Computed properties of ZnAlSbS (R3m)

This crystal was modelled from CdAlSbS (R3m; itself a constructed crystal) by replacing Cd by Zn.

How was it computed?
r2SCAN: meta-GGA DFT (VASP), gave the structure
HSE06: hybrid DFT (VASP), at the r2SCAN geometry
PBEsol: plane-wave DFT (Quantum ESPRESSO), relaxed for itself

Computing times, on virtual CPUs of a shared Intel Xeon server
Method | k-points | One run
r2SCAN (VASP) | 9×9×9 | not given
r2SCAN (GPAW) | 9×9×9 | 3.1 min on 8 CPUs
PBEsol (Quantum ESPRESSO) | 9×9×9 | not given
SCAN (VASP) | 9×9×9 | not given
TASK (VASP) | 9×9×9 | not given
HSE06 (VASP) | 5×5×5 | not given
HSEsol (VASP) | 5×5×5 | not given
One run is the wall time to compute the 4-atom cell from scratch, at fixed geometry with those k-points, plus any analysis of its bands, orbitals and charges, which differs between methods.

Spin-orbit coupling is left out of the properties listed below, though the crystal holds Sb. The formation energy's elemental references include the S8 molecule.

Where are the atoms?
data_ZnAlSbS
_symmetry_space_group_name_H-M 'R3m'
_symmetry_Int_Tables_number 160
_cell_length_a 4.152
_cell_length_b 4.152
_cell_length_c 19.861
_cell_angle_alpha 90
_cell_angle_beta 90
_cell_angle_gamma 120
loop_
_atom_site_label
_atom_site_fract_x
_atom_site_fract_y
_atom_site_fract_z
Al1 0 0 0.4876
S1 0 0 0.372
Zn1 0 0 0.0011
Sb1 0 0 0.8705

Al has 1 S at 2.30 and 3 Sb at 2.59 Å; Zn has 3 S at 2.51 and 1 Sb at 2.59 Å.

What does the calculation predict?
Method | Band gap (eV) | Formation energy (eV/atom) | Volume per atom (Å³)
r2SCAN | 0.22 | −0.544 | 24.71
HSE06 | 0.65 | n/a | n/a
PBEsol | 0.00 | −0.400 | 24.18

The r2SCAN gap is so narrow that the bands may be crossed or inverted. TASK in the program VASP disagrees on the band gap, giving 0.99 eV.

What is known of its stability?
At 0 K, the machine-learned potential PET-OMat-S finds no imaginary vibration in a supercell of 16 atoms.